Relaxed surfaces of ZnS (F-43m)

Miller indices refer to the conventional cell with roughly a = 5.4 Å. A slab's termination, or an adsorbate's site, needn't be the most stable one. Unless it was free, the lattice is the bulk crystal's, which may come from another functional.

A (100) slab (10 S and 10 Zn atoms), relaxed in r2SCAN:
20
Lattice="5.3896 0 0 0 5.3896 0 0 0 27.414" pbc="T T F"
Zn 0 0 8.032
S 1.491 1.491 8.26
S 3.899 3.898 8.26
Zn 2.695 0 9.648
Zn 0 2.695 9.65
S 4.051 1.337 11.013
S 1.338 4.053 11.013
Zn 2.695 2.695 12.346
Zn 0 0 12.373
S 1.347 1.356 13.707
S 4.042 4.034 13.707
Zn 2.695 0 15.041
Zn 0 2.695 15.068
S 4.033 1.337 16.401
S 1.356 4.053 16.401
Zn 0 0 17.766
Zn 2.695 2.695 17.764
S 1.204 1.491 19.154
S 4.186 3.898 19.154
Zn 2.695 0 19.382

A (100) slab with S4 beyond the crystal's formula (12 S and 8 Zn atoms), relaxed in r2SCAN:
20
Lattice="5.3896 0 0 0 5.3896 0 0 0 30.1088" pbc="T T F"
S 2.695 2.83 8.605
S 1.437 1.573 9.685
S 3.953 4.086 9.685
Zn 2.695 0.135 11.006
Zn 0 2.83 11.01
S 4.064 1.457 12.36
S 1.326 4.202 12.36
Zn 0 0.135 13.74
Zn 2.695 2.83 13.675
S 1.347 1.502 15.054
S 4.042 4.157 15.054
Zn 2.695 0.135 16.369
Zn 0 2.83 16.434
S 4.02 1.457 17.749
S 1.369 4.202 17.749
Zn 0 0.135 19.103
Zn 2.695 2.83 19.099
S 1.258 1.573 20.424
S 4.131 4.086 20.424
S 0 2.83 21.504
